Relaxed structures: amorphous H50Si50 at 2.073 g/cm³

A learned potential made each cell by melting and quenching, and DFT then relaxed it at 0 K.

A cell of the glass, at a fixed density (76 H and 76 Si atoms), relaxed in r2SCAN+rVV10:
152
Lattice="12.099 0 0 0 12.099 0 0 0 12.099" pbc="T T T"
Si 9.999 1.079 0.164
H 3.718 6.648 0.181
H 5.713 9.448 0.322
Si 6.837 0.282 0.413
Si 8.121 2.264 0.355
H 5.419 5.092 0.5
Si 6.846 7.228 0.632
H 2.924 4.943 0.687
H 2.554 8.374 0.662
H 7.963 11.447 0.821
H 4.285 11.713 0.807
Si 2.858 11.309 0.899
H 7.672 6.045 0.991
Si 11.092 5.537 1.205
Si 0.961 6.87 1.219
Si 4.667 7.144 1.207
Si 5.57 3.844 1.288
Si 2.404 3.738 1.382
Si 9.628 8.518 1.411
H 10.203 0.435 1.487
Si 0.153 3.584 1.54
H 4.323 8.493 1.74
Si 11.289 10.093 1.709
H 6.773 10.153 1.899
H 4.367 1.454 2.018
H 2.075 6.248 1.988
Si 7.461 8.868 2.132
Si 7.663 3.515 2.193
Si 5.599 0.659 2.32
H 11.887 2.64 2.618
H 2.015 1.467 2.744
Si 0.689 8.654 2.656
H 0.456 11.772 2.794
Si 1.902 12.08 2.877
Si 3.991 3.778 2.97
Si 9.961 6.925 3.037
H 1.971 9.312 3.04
H 8.615 11.186 2.97
Si 4.661 5.932 3.106
H 4.892 9.898 3.188
H 9.816 2.204 3.307
Si 10.066 11.215 3.306
Si 8.557 5.203 3.399
H 0.699 5.691 3.63
Si 6.826 2.015 3.701
Si 5.044 11.202 3.877
Si 12.017 6.91 4.021
H 1.341 3.37 4.085
H 2.073 7.381 4.144
Si 10.497 1.192 4.151
H 11.953 1.423 4.226
H 11.143 3.74 4.346
Si 7.127 8.163 4.35
H 4.058 8.723 4.268
H 7.842 1.206 4.424
Si 6.607 5.916 4.368
Si 3.523 7.364 4.419
Si 4.931 2.787 4.807
Si 2.992 11.653 4.874
Si 9.911 4.26 4.981
H 6.047 8.939 5.015
Si 9.276 8.09 5.054
Si 10.495 10.016 5.234
H 7.87 10.478 5.249
H 11.969 9.806 5.315
H 9.974 1.192 5.538
H 9.082 3.181 5.55
Si 1.482 3.195 5.551
Si 6.603 11.152 5.604
Si 3.23 1.655 5.867
Si 5.452 4.695 5.965
H 10.401 5.198 6.018
H 2.737 8.631 6.049
H 0.216 2.666 6.1
H 0.338 0.059 6.153
H 9.362 7.14 6.182
Si 3.81 6.222 6.344
Si 0.307 7.027 6.286
H 10.145 10.908 6.359
Si 2.98 9.996 6.531
H 8.218 1.857 6.632
H 8.361 5.09 6.623
Si 1.769 5.235 6.636
H 0.998 8.297 6.581
H 5.852 1.793 6.761
H 6.327 7.706 6.781
Si 7.067 0.945 6.857
H 10.232 2.904 6.956
Si 5.144 10.417 7.247
H 3.615 1.455 7.286
H 4.239 7.143 7.426
H 8.126 10.505 7.439
Si 0.484 0.223 7.628
H 9.503 12.062 7.686
H 1.223 1.48 7.879
H 10.022 9.119 7.899
H 4.851 11.73 7.91
H 1.577 4.84 8.048
Si 7.922 5.431 7.994
Si 7.149 7.569 8.007
Si 11.139 6.645 8.141
H 9.692 6.908 8.071
Si 5.895 4.367 8.173
Si 8.592 9.353 8.235
H 11.291 5.182 8.308
H 1.96 7.144 8.316
H 5.62 9.54 8.344
Si 10.496 2.777 8.4
Si 1.876 10.689 8.441
Si 10.525 0.493 8.616
H 2.765 2.526 8.626
H 11.901 3.218 8.552
Si 7.104 0.517 9.112
H 4.533 1.928 9.143
H 6.204 7.534 9.148
H 3.028 11.408 9.054
H 3.726 8.377 9.19
Si 2.98 7.116 9.398
Si 5.918 2.437 9.453
Si 9.214 4.343 9.521
H 1.199 3.971 9.602
Si 4.215 5.177 9.554
Si 2.587 3.486 9.741
H 8.409 0.787 9.765
H 1.733 0.325 10.141
Si 11.792 7.633 10.139
H 11.996 4.595 10.266
H 5.513 8.381 10.305
Si 1.025 9.528 10.267
H 4.354 0.25 10.355
H 0.07 2.307 10.357
Si 8.726 9.783 10.474
Si 5.663 11.666 10.635
Si 10.104 11.603 10.65
Si 7.476 3.664 10.799
H 8.966 6.738 10.829
H 4.813 5.318 10.906
Si 10.806 4.779 11.127
H 1.548 5.132 11.133
Si 1.501 6.617 11.129
Si 5.026 9.504 11.112
H 7.438 9.965 11.181
H 6.981 4.974 11.289
H 7.127 7.573 11.326
Si 9.779 7.893 11.284
H 10.486 3.311 11.451
Si 1.553 0.51 11.606
Si 2.939 2.391 11.744
Si 2.813 9.398 11.742
Si 11.98 10.916 11.721
Si 5.245 2.199 11.762
Si 11.91 2.207 11.814

A cell of the glass, at a fixed density (76 H and 76 Si atoms), relaxed in r2SCAN+rVV10:
152
Lattice="12.099 0 0 0 12.099 0 0 0 12.099" pbc="T T T"
H 2.07 9.698 0.099
H 10.699 11.038 0.135
Si 0.743 0.792 0.197
H 8.741 11.455 0.218
H 1.003 7.456 0.255
Si 2.932 1.566 0.395
Si 3.236 3.895 0.424
H 10.885 8.316 0.44
H 5.877 8.68 0.436
H 4.294 10.359 0.393
Si 0.024 10.743 0.434
Si 6.558 1.397 0.481
H 3.035 6.271 0.523
Si 3.376 9.2 0.546
Si 6.907 3.65 0.799
H 10.594 2.835 0.984
H 1.985 4.476 0.951
Si 8.643 10.214 1.003
Si 10.945 4.257 1.225
H 8.182 3.904 1.524
H 9.123 0.593 1.585
H 0.26 4.48 1.571
Si 5.043 4.696 1.652
H 6.49 0.735 1.808
H 2.517 11.098 1.822
Si 8.783 6.859 1.899
H 9.797 10.065 1.933
Si 3.429 0.143 2.091
H 11.651 6.682 2.123
H 1.559 5.912 2.206
Si 12 1.417 2.27
H 0.45 2.772 2.398
Si 10.81 7.81 2.605
Si 12.061 9.836 2.578
Si 3.402 8.31 2.654
Si 7.092 10.158 2.673
Si 5.061 6.736 2.771
Si 9.727 0.95 2.891
Si 7.03 7.865 2.908
H 2.771 3.109 3.02
Si 9.68 5 2.999
H 4.858 2.002 3.078
H 7.287 2.875 3.133
Si 4.216 3.33 3.239
Si 5.19 11.336 3.23
H 2.798 0.814 3.322
H 1.137 4.247 3.294
Si 1.81 6.802 3.359
H 8.846 3.988 3.665
H 0.57 7.454 3.847
H 7.966 10.586 3.821
Si 1.168 0.401 3.933
Si 10.647 11.189 3.895
Si 7.893 1.91 4.075
H 10.649 5.405 4.054
H 6.846 4.418 4.25
Si 1.628 10.296 4.171
H 11.357 3.081 4.301
Si 3.866 9.813 4.337
Si 0.57 3.731 4.544
H 4.384 3.893 4.589
H 11.706 12.074 4.673
Si 6.008 0.691 4.801
Si 10.152 7.565 4.826
Si 7.896 7.309 4.951
Si 4.798 6.424 5.077
H 8.389 2.595 5.293
H 0.252 4.97 5.291
Si 1.946 2.031 5.387
Si 6.773 5.339 5.409
Si 2.582 6.077 5.416
H 10.901 1.686 5.639
Si 10.399 9.701 5.599
Si 4.277 1.925 5.931
H 2.346 4.685 5.894
Si 4.833 8.533 6.012
H 9.923 3.775 6.094
Si 0.577 9.693 6.092
Si 7.051 11.292 6.202
H 4.772 3.267 6.345
Si 7.099 9.009 6.268
H 1.279 1.546 6.61
Si 11.212 6.572 6.586
Si 1.227 7.539 6.672
H 9.688 10.175 6.818
Si 10.77 0.989 6.935
H 0.047 3.6 7.015
Si 10.876 4.358 7.076
H 3.904 8.523 7.173
Si 8.588 0.351 7.435
H 8.063 3.215 7.432
H 4.072 5.669 7.433
Si 7.318 4.493 7.457
H 5.891 6.918 7.54
Si 0.252 11.473 7.527
H 2.905 10.544 7.808
Si 4.478 0.845 7.894
H 11.086 1.954 8.023
H 1.635 2.299 7.996
H 1.415 0.103 8.101
H 8.163 5.533 8.084
H 6.084 4.292 8.243
Si 5.879 11.225 8.228
Si 8.168 8.715 8.314
H 10.304 4.185 8.426
H 0.45 5.494 8.393
Si 10.078 7.406 8.406
Si 6.748 1.265 8.517
H 4.155 3.602 8.651
Si 3.821 5.054 8.765
Si 6.215 7.581 8.844
H 3.432 1.063 8.914
Si 1.759 7.774 8.873
Si 8.879 10.833 9.05
Si 2.821 9.811 9.098
H 9.245 2.546 9.172
H 9.64 6.234 9.201
Si 1.468 2.893 9.325
Si 1.588 5.233 9.347
Si 11.185 10.65 9.328
Si 5.083 9.477 9.45
Si 11.782 8.444 9.581
H 7.022 1.95 9.811
H 7.739 4.229 9.877
H 2.625 2.403 10.117
H 2.303 10.778 10.116
H 10.847 4.804 10.197
H 4.848 2.283 10.259
Si 5.238 6.088 10.304
H 8.21 11.216 10.315
H 11.624 11.628 10.36
Si 9.702 2.126 10.507
H 2.63 7.289 10.536
H 9.546 9.2 10.545
H 4.765 11.919 10.521
H 9.367 0.706 10.732
Si 11.966 2.256 10.779
H 1.334 5.481 10.796
Si 7.053 4.897 11.005
H 3.38 4.21 11.084
Si 4.736 1.137 11.193
Si 8.436 8.691 11.392
Si 6.314 9.556 11.401
H 9.019 2.959 11.521
Si 10.629 5.541 11.463
H 0.445 9.761 11.522
Si 3.669 7.166 11.627
H 0.193 3.435 11.654
Si 11.785 7.505 11.664
Si 8.561 6.446 11.765
H 7.74 0.864 11.886
H 6.39 10.94 11.941

A cell of the glass, at a fixed density (76 H and 76 Si atoms), relaxed in r2SCAN+rVV10:
152
Lattice="12.099 0 0 0 12.099 0 0 0 12.099" pbc="T T T"
Si 4.431 1.475 0.21
H 11.407 7.429 0.242
H 3.575 5.022 0.414
Si 6.712 1.377 0.499
Si 7.312 6.014 0.479
Si 9.625 11.32 0.472
Si 4.612 3.736 0.559
Si 9.751 3.528 0.871
H 11.051 11.389 0.902
H 7.159 2.71 0.982
H 0.892 11.504 1.102
H 8.975 0.24 1.312
H 3.43 10.773 1.324
H 2.146 3.131 1.414
H 6.602 5.139 1.423
H 6.928 0.381 1.576
Si 10.85 5.463 1.622
Si 9.083 9.348 1.647
Si 0.857 2.421 1.681
H 2.28 6.06 1.717
Si 9.025 7.024 1.669
H 1.304 9.916 2.04
H 11.734 8.549 2.104
Si 1.373 0.249 2.205
Si 3.6 0.723 2.194
Si 5.921 9.714 2.179
H 10.801 1.237 2.32
H 5.913 6.761 2.258
H 7.588 9.496 2.38
H 8.32 1.47 2.644
H 3.442 9.163 2.621
Si 9.656 2.124 2.663
H 0.21 3.15 2.814
Si 5.188 3.759 2.838
H 3.669 2.044 2.911
H 7.906 4.252 2.902
Si 1.797 6.726 2.95
Si 2 9.003 2.954
H 7.803 11.424 2.97
H 5.981 2.526 3.051
H 6.02 4.933 3.144
Si 10.929 9.357 3.065
H 2.214 4.113 3.299
Si 5.365 7.727 3.255
H 11.542 10.674 3.315
Si 5.136 11.6 3.356
H 0.953 11.76 3.481
H 9.968 0.022 3.561
Si 12.069 5.555 3.73
H 6.157 0.469 3.813
Si 8.684 6.933 3.971
Si 8.651 11.764 4.117
H 11.598 0.961 4.198
Si 3.418 4.261 4.164
H 2.653 0.933 4.283
Si 8.298 4.699 4.272
Si 3.618 6.568 4.333
H 11.395 6.726 4.368
H 4.721 9.228 4.721
Si 9.632 2.97 4.818
Si 10.33 8.212 4.904
Si 6.802 7.713 5.031
H 5.705 3.508 5.124
H 7.128 4.733 5.172
Si 2.103 9.617 5.197
Si 4.195 10.573 5.171
Si 11.954 0.913 5.631
Si 8.112 1.376 5.571
Si 9.218 10.11 5.557
Si 2.151 1.19 5.654
H 0.932 10.37 5.697
H 6.234 6.571 5.777
H 4.88 1.47 5.916
Si 0.51 4.524 5.888
Si 6.072 2.353 5.973
Si 2.537 3.408 6.106
Si 3.201 7.812 6.245
H 3.063 0.351 6.461
Si 11.167 2.877 6.549
H 9.548 4.802 6.58
Si 7.3 9.411 6.555
H 4.522 8.333 6.699
H 4.869 5.78 6.783
Si 10.72 11.39 6.753
H 7.685 6.248 6.858
Si 10.716 7.517 7.038
Si 5.509 10.798 7.059
H 3.516 3.723 7.189
H 5.936 0.092 7.286
Si 9.034 5.952 7.364
Si 8.982 0.537 7.578
Si 0.305 6.097 7.611
H 7.8 8.689 7.743
H 0.712 9.286 7.655
H 10.598 8.7 7.907
Si 6.228 3.321 8.07
H 3.066 11.418 8.073
H 7.865 11.821 8.107
Si 5.292 5.397 8.157
Si 2.281 6.997 8.161
Si 0.133 10.521 8.241
Si 1.155 2.143 8.299
H 4.826 10.329 8.28
Si 9.908 2.434 8.502
H 5.652 8.345 8.518
Si 1.861 12.037 8.68
H 8.891 5.47 8.75
H 4.48 0.763 8.963
H 7.731 7.231 9.037
H 9.426 8.444 9.146
Si 6.27 7.193 9.203
H 6.748 10.11 9.249
Si 4.663 2.191 9.312
H 10.72 4.283 9.331
Si 3.338 5.345 9.377
H 4.043 9.173 9.426
Si 7.984 3.075 9.547
H 11.54 10.151 9.493
H 1.798 9.833 9.557
H 6.479 0.467 9.723
Si 2.624 3.194 9.704
Si 11.471 5.533 9.668
Si 2.681 8.646 9.697
H 10.529 6.671 9.77
Si 11.602 1.725 9.888
H 11.412 0.258 10.148
H 12.04 8.219 10.153
Si 9.321 11.546 10.319
Si 7.629 0.986 10.529
Si 8.979 8.493 10.541
H 5.431 2.3 10.581
Si 7.457 10.199 10.554
H 9.592 5.336 10.846
H 8.772 7.121 11.048
Si 1.994 11.711 10.957
H 4.108 0.653 11.124
H 2.275 3.091 11.149
H 0.694 11.072 11.243
Si 8.463 4.493 11.314
H 10.129 9.004 11.332
Si 3.697 6.342 11.456
Si 5.785 7.336 11.46
H 5.551 4.255 11.622
Si 0.135 8.393 11.608
H 1.944 0.901 11.711
Si 0.161 5.043 11.823
Si 11.68 2.814 11.91
H 1.602 5.384 11.982
Si 2.407 8.153 11.975
Si 5.72 9.618 11.975
Si 3.475 10.221 12.037
H 11.921 9.748 12.083

A cell of the glass, at a fixed density (76 H and 76 Si atoms), relaxed in r2SCAN+rVV10:
152
Lattice="12.099 0 0 0 12.099 0 0 0 12.099" pbc="T T T"
H 8.669 2.791 0.008
H 11.654 5.618 0.001
H 0.774 8.99 0.102
Si 11.349 11.643 0.075
H 4.249 1.702 0.308
Si 5.505 2.499 0.329
H 8.388 0.853 0.419
Si 5.836 11.078 0.63
Si 11.426 4.35 0.741
Si 2.982 4.756 0.658
H 4.375 11.346 0.681
H 11.194 0.783 0.868
Si 1.314 3.194 0.892
Si 7.712 4.823 0.946
H 3.227 9.667 0.864
Si 7.014 0.9 0.962
Si 2.047 6.827 1.017
Si 0.467 10.015 1.131
Si 5.788 7.96 1.171
H 1.718 10.755 1.463
Si 3.593 8.432 1.58
Si 8.854 9.992 1.575
H 0.821 6.849 1.845
Si 9.313 7.662 1.838
Si 4.772 4.064 1.889
H 3.173 0.871 1.99
H 10.753 7.29 2.001
H 10.92 4.755 2.077
Si 6.087 5.92 2.112
H 9.128 2.357 2.203
H 1.572 2.602 2.227
Si 6.554 9.76 2.439
H 0.235 0.172 2.465
H 11.46 2.116 2.564
Si 8.447 3.579 2.742
Si 7.175 0.702 3.247
H 1.052 4.99 3.157
Si 9.173 11.633 3.215
Si 3.781 0.89 3.347
Si 12.004 9.327 3.263
Si 7.753 6.711 3.423
H 2.979 10.487 3.735
Si 3.42 9.061 3.793
Si 5.418 11.42 3.76
Si 0.274 11.546 3.762
Si 4.581 3.046 3.89
Si 11.318 2.485 3.996
Si 6.841 2.759 4.193
Si 10.034 4.366 4.187
H 7.401 7.918 4.245
Si 1.607 5.733 4.318
Si 8.186 9.769 4.26
H 8.089 5.693 4.441
Si 1.467 8.069 4.389
H 2.133 3.37 4.538
H 6.102 6.538 4.538
Si 10.193 8.749 4.545
Si 2.106 0.329 4.786
Si 10.555 0.454 4.906
Si 3.693 4.914 4.998
Si 10.344 6.491 5.014
Si 1.177 2.409 5.141
Si 5.225 6.529 5.718
Si 4.457 8.707 5.822
Si 5.35 10.842 5.995
H 3.244 2.014 6.129
Si 0.172 5.956 6.114
H 9.305 6.504 6.077
H 7.237 4.593 6.166
Si 7.709 2.385 6.274
H 3.307 4.307 6.283
Si 7.555 10.499 6.325
Si 9.585 3.69 6.354
Si 8.715 0.336 6.457
H 7.392 7.752 6.475
H 0.948 2.785 6.556
Si 0.741 8.12 6.609
Si 10.904 9.342 6.73
H 10.746 2.844 6.751
H 3.35 8.592 6.785
Si 1.927 11.477 6.831
Si 11.718 11.524 6.817
H 2.933 6.621 6.867
H 4.952 3.275 7.116
H 11.783 4.945 7.083
H 2.613 10.214 7.137
H 9.442 4.861 7.239
Si 6.579 5.434 7.209
Si 4.016 2.177 7.387
H 1.79 4.527 7.386
H 6.871 2.607 7.467
H 1.66 8.402 7.738
Si 7.535 8.655 7.66
Si 5.118 0.188 7.777
H 2.316 0.346 7.9
Si 2.603 5.635 7.918
H 7.656 6.126 7.937
H 6.531 0.51 8.129
H 0.005 3.892 8.091
H 9.948 6.745 8.111
H 5.898 4.558 8.173
H 3.894 5.071 8.347
Si 9.666 8.184 8.341
H 10.051 3.315 8.632
Si 11.475 0.707 8.697
Si 9.204 0.765 8.669
H 2.964 9.006 8.736
H 5.393 6.694 8.764
Si 0.396 2.762 8.941
H 11.973 6.748 8.894
H 8.549 2.044 9.051
Si 2.639 2.539 9.233
Si 5.901 8.026 9.199
H 5.178 2.528 9.302
H 8.464 4.974 9.398
H 7.206 10.474 9.353
H 10.847 5.352 9.536
Si 1.198 6.528 9.511
Si 9.778 4.349 9.637
Si 4.015 9.242 9.749
H 11.83 9.447 9.761
Si 4.308 11.51 9.775
H 1.124 10.434 9.911
H 7.104 3.729 9.985
H 2.981 3.784 9.979
H 1.623 7.834 10.034
Si 8.048 11.485 10.046
H 3.75 6.295 10.135
H 0.052 3.184 10.336
Si 5.704 3.447 10.345
Si 10.617 8.839 10.331
Si 0.621 11.77 10.326
H 7.155 0.404 10.637
Si 2.626 0.692 10.626
H 1.044 5.492 10.561
H 5.386 12.015 10.657
Si 4.387 5.266 10.985
H 9.765 6.271 10.995
H 3.523 8.705 11.041
H 10.524 1.787 11.115
H 11.129 7.757 11.207
Si 6.963 7.874 11.248
H 7.754 9.135 11.179
Si 9.98 3.102 11.535
H 6.143 10.269 11.53
Si 9.486 10.489 11.516
H 5.41 6.077 11.726
H 1.632 7.263 11.781
H 1.209 2.089 12.015
H 7.092 3.94 12.04
Si 8.704 6.547 11.976
H 2.872 0.719 12.085

A cell of the glass, at a fixed density (76 H and 76 Si atoms), relaxed in r2SCAN+rVV10:
152
Lattice="12.099 0 0 0 12.099 0 0 0 12.099" pbc="T T T"
Si 1.943 8.729 0.119
Si 0.652 1.297 0.241
Si 8.329 1.031 0.328
Si 8.334 3.306 0.308
H 7.644 10.076 0.305
H 8.251 6.934 0.388
Si 6.156 0.288 0.602
H 5.605 9.249 0.63
H 10.246 7.029 0.724
H 1.984 1.583 0.846
Si 4.208 3.738 0.927
H 3.453 6.111 1.128
H 11.657 9.793 1.166
H 9.664 10.554 1.333
H 3.766 10.864 1.456
Si 5.915 5.186 1.593
H 8.652 8.602 1.675
Si 4.911 1.772 1.793
Si 0.117 4.244 1.884
Si 2.548 10.147 1.888
Si 9.458 11.903 1.885
H 3.689 0.972 2.044
Si 11.521 0.697 2.109
H 8.882 5.536 2.176
H 11.758 5.632 2.174
Si 7.964 4.371 2.273
H 4.513 8.134 2.348
Si 2.406 4.027 2.395
Si 11.597 9.012 2.409
H 0.533 7.955 2.465
Si 6.031 11.047 2.471
H 5.264 6.108 2.553
H 2.56 7.195 2.574
H 1.956 0.948 2.931
H 6.829 8.02 2.884
Si 9.451 8.349 2.895
Si 5.614 8.861 3.005
Si 1.1 11.564 3.044
H 9.569 6.897 3.129
H 2.929 9.353 3.079
Si 11.129 2.671 3.194
H 5.003 11.682 3.35
H 12.097 10.034 3.43
Si 2.494 6.065 3.522
Si 7.995 11.494 3.594
Si 2.296 2.197 3.849
Si 8.963 3.013 3.816
Si 5.623 2.219 3.916
H 7.725 6.553 4.086
H 1.181 6.287 4.18
H 5.413 7.024 4.427
H 1.78 8.972 4.532
H 1.365 11.431 4.494
Si 7.604 1.368 4.614
H 10.875 7.359 4.686
Si 8.781 9.665 4.673
H 10.607 5.315 4.822
Si 5.726 4.235 4.927
Si 4.367 6.059 4.861
Si 0.379 2.666 5.016
H 11.577 11.016 5.08
Si 3.967 1.322 5.188
Si 7.56 5.604 5.211
Si 5.138 9.356 5.217
H 9.906 1.021 5.32
Si 9.55 4.489 5.447
H 2.301 5.108 5.678
H 0.087 5.776 5.848
H 4.182 8.356 5.761
Si 1.443 8.416 5.858
Si 10.66 10.184 5.886
Si 4.067 11.27 5.902
Si 11.331 7.98 5.955
Si 0.97 4.624 6.091
H 2.341 7.288 6.142
Si 7.203 9.133 6.191
H 7.126 6.32 6.415
H 2.672 11.041 6.358
H 2.79 3.571 6.498
H 0.688 11.985 6.543
Si 9.386 1.172 6.723
Si 0.79 1.331 6.801
H 1.562 9.487 6.854
Si 7.046 1.34 6.984
Si 2.917 2.208 7.048
Si 6.104 3.459 7.065
Si 4.175 6.11 7.131
H 7.006 7.718 7.223
Si 9.974 3.338 7.426
H 3.595 9.375 7.374
H 0.986 4.33 7.544
H 9.004 6.61 7.478
H 7.155 4.379 7.602
H 3.337 5.002 7.626
H 5.561 5.882 7.629
H 11.018 5.424 7.727
Si 10.461 6.802 7.729
H 3.734 7.378 7.711
Si 5.376 11.97 7.691
Si 10.023 11.313 7.772
H 1.193 6.649 7.853
Si 8.02 10.221 8.033
H 5.048 3.379 8.095
H 4.6 1.021 8.242
H 0.874 10.741 8.167
Si 11.71 2.252 8.543
H 3.219 2.416 8.481
H 2.494 0.324 8.655
Si 6.767 7.274 8.746
Si 3.303 9.28 8.814
H 2.283 8.22 8.992
Si 1.946 11.13 9.125
Si 7.602 1.765 9.315
Si 8.722 3.849 9.298
Si 1.193 6.248 9.275
H 0.568 3.013 9.391
H 4.369 6.151 9.412
H 0.179 5.19 9.477
Si 6.399 10.971 9.485
Si 10.895 0.341 9.606
Si 8.455 8.556 9.59
Si 5.383 8.888 9.632
Si 10.604 7.852 9.759
H 11.494 9.049 9.763
H 5.827 4.507 9.905
H 6.287 1.903 10.001
Si 7.035 5.356 9.953
H 4.31 0.719 10.08
H 4.753 2.893 10.074
H 0.81 7.429 10.068
Si 3.21 5.664 10.191
Si 8.761 0.091 10.408
H 2.487 2.52 10.701
Si 3.616 3.474 10.806
Si 0.537 11.641 10.871
H 2.308 9.492 11.007
Si 10.04 4.225 11.142
H 4.149 10.547 11.093
H 1.053 4.167 11.151
Si 8.641 10.015 11.299
Si 4.388 11.993 11.298
H 7.068 3.467 11.623
Si 10.783 6.419 11.575
H 0.04 10.469 11.627
Si 12.062 3.432 11.831
Si 5.413 8.135 11.769
H 0.128 6.195 11.87
H 9.949 9.575 11.884
Si 6.938 6.438 12.015
H 3.17 0.295 12.055
Si 3.428 7.005 12.063
H 0.524 8.354 12.089

A cell of the glass, at a fixed density (76 H and 76 Si atoms), relaxed in r2SCAN+rVV10:
152
Lattice="12.099 0 0 0 12.099 0 0 0 12.099" pbc="T T T"
Si 8.303 3.244 0.098
Si 11.404 7.259 0.226
Si 1.587 10.126 0.201
Si 6.261 2.248 0.649
H 3.598 1.753 0.748
Si 8.077 5.462 0.724
Si 11.549 9.489 0.692
H 7.542 11.468 0.777
H 9.901 11.468 0.912
H 9.009 8.902 1.056
Si 2.333 1.224 1.326
Si 4.054 5.4 1.297
Si 2.995 7.471 1.257
H 2.52 10.27 1.349
H 4.773 11.614 1.295
Si 10.1 2.577 1.359
Si 11.995 3.937 1.357
Si 10.268 0.374 1.922
Si 6.233 5.51 2.043
Si 11.439 6.017 2.108
H 11.123 9.734 2.093
H 2.77 0.161 2.265
Si 4.699 8.538 2.353
Si 8.505 8.858 2.446
Si 4.985 10.827 2.531
H 7.474 1.416 2.641
Si 1.392 2.824 2.697
Si 9.283 5.645 2.747
Si 5.309 2.439 2.755
Si 6.675 7.555 2.841
Si 3.447 3.872 2.857
Si 1.831 8.259 3.107
Si 8.394 0.408 3.213
Si 7.179 10.606 3.204
Si 9.114 3.434 3.257
H 5.174 1.124 3.432
Si 6.878 3.86 3.582
Si 11.733 11.874 3.582
Si 12.004 7.382 3.817
Si 1.462 10.434 3.824
H 0.835 4.635 4.207
Si 9.999 8.424 4.215
Si 3.529 11.291 4.227
Si 3.695 7.698 4.348
Si 0.142 1.873 4.448
H 8.822 0.789 4.567
H 10.806 11.252 4.57
H 3.465 0.584 4.738
Si 3.84 5.335 4.656
Si 9 6.465 4.946
H 6.909 1.852 5.141
Si 10.26 2.918 5.128
Si 7.002 7.573 5.121
Si 0.344 5.645 5.199
H 10.07 9.527 5.201
H 1.047 10.036 5.205
H 3.179 2.518 5.283
Si 6.772 9.85 5.351
Si 5.827 4.472 5.505
Si 4.438 9.57 5.512
H 5.824 7.051 5.834
H 1.797 8.067 5.833
H 9.523 1.96 5.977
Si 2.761 3.77 5.978
H 1.286 3.754 6.101
Si 10.432 4.987 6.119
H 1.459 5.894 6.147
H 9.42 11.266 6.179
H 5.082 11.493 6.168
H 5.405 3.265 6.285
H 1.399 11.974 6.333
Si 0.844 1.23 6.536
Si 6.979 1.334 6.527
H 6.545 5.303 6.477
H 11.481 10.706 6.529
Si 8.008 11.373 6.617
H 4.297 5.859 6.738
H 3.644 1.047 6.773
H 11.768 7.11 6.791
H 9.063 8.528 6.83
H 3.867 9.528 6.856
Si 0.901 7.929 7.003
Si 4.945 0.503 7.173
H 1.943 1.986 7.184
H 8.044 4.276 7.276
H 2.929 10.997 7.3
H 7.6 2.305 7.442
H 3.269 3.734 7.37
H 5.585 8.402 7.501
H 9.848 1.052 7.613
H 10.462 4.954 7.602
H 7.196 7.168 7.558
Si 0.086 9.964 7.6
Si 8.119 8.266 7.956
Si 11.217 1.268 8.145
H 0.932 4.935 8.074
H 1.714 7.302 8.063
Si 4.331 5.786 8.217
H 4.227 2.225 8.26
H 4.441 9.985 8.413
H 9.641 10.392 8.384
Si 1.978 10.85 8.406
H 3.45 8.44 8.541
H 2.919 5.639 8.634
H 10.608 6.591 8.569
Si 7.472 10.419 8.606
Si 7.939 4.586 8.719
Si 4.839 7.956 8.684
H 8.571 5.895 8.916
Si 5.275 11.091 8.891
H 11.407 0.116 9.069
H 1.015 1.717 9.129
Si 10.641 9.628 9.199
Si 9.741 7.53 9.318
H 5.676 3.023 9.402
H 2.429 9.82 9.374
H 8.528 1.655 9.48
Si 5.775 4.5 9.451
Si 0.752 4.714 9.53
H 0.099 7.81 9.542
Si 1.916 0.653 9.632
Si 3.747 1.963 9.627
Si 11.226 3.008 9.733
H 8.115 10.898 9.839
Si 8.938 2.992 9.993
H 7.07 6.822 10.278
H 4.846 1.465 10.474
Si 2.619 3.736 10.542
Si 0.704 6.876 10.524
H 3.633 8.538 10.536
H 3.852 6.456 10.635
Si 6.192 7.97 10.608
H 7.634 0.477 10.761
H 10.12 5.175 10.916
H 7.093 9.109 10.927
H 11.689 2.287 10.951
H 10.082 12.015 10.999
Si 4.316 5.139 11.153
Si 10.216 10.553 11.221
Si 4.922 11.141 11.156
Si 9.519 6.488 11.338
Si 2.413 8.223 11.284
H 8.864 9.999 11.485
H 3.647 11.793 11.528
Si 1.174 0.199 11.731
H 4.873 9.772 11.728
H 5.345 2.964 11.818
H 2.1 3.084 11.771
Si 6.755 0.179 11.911
H 11.822 0.463 11.878
H 5.5 7.616 11.872
H 0.421 4.193 12.095
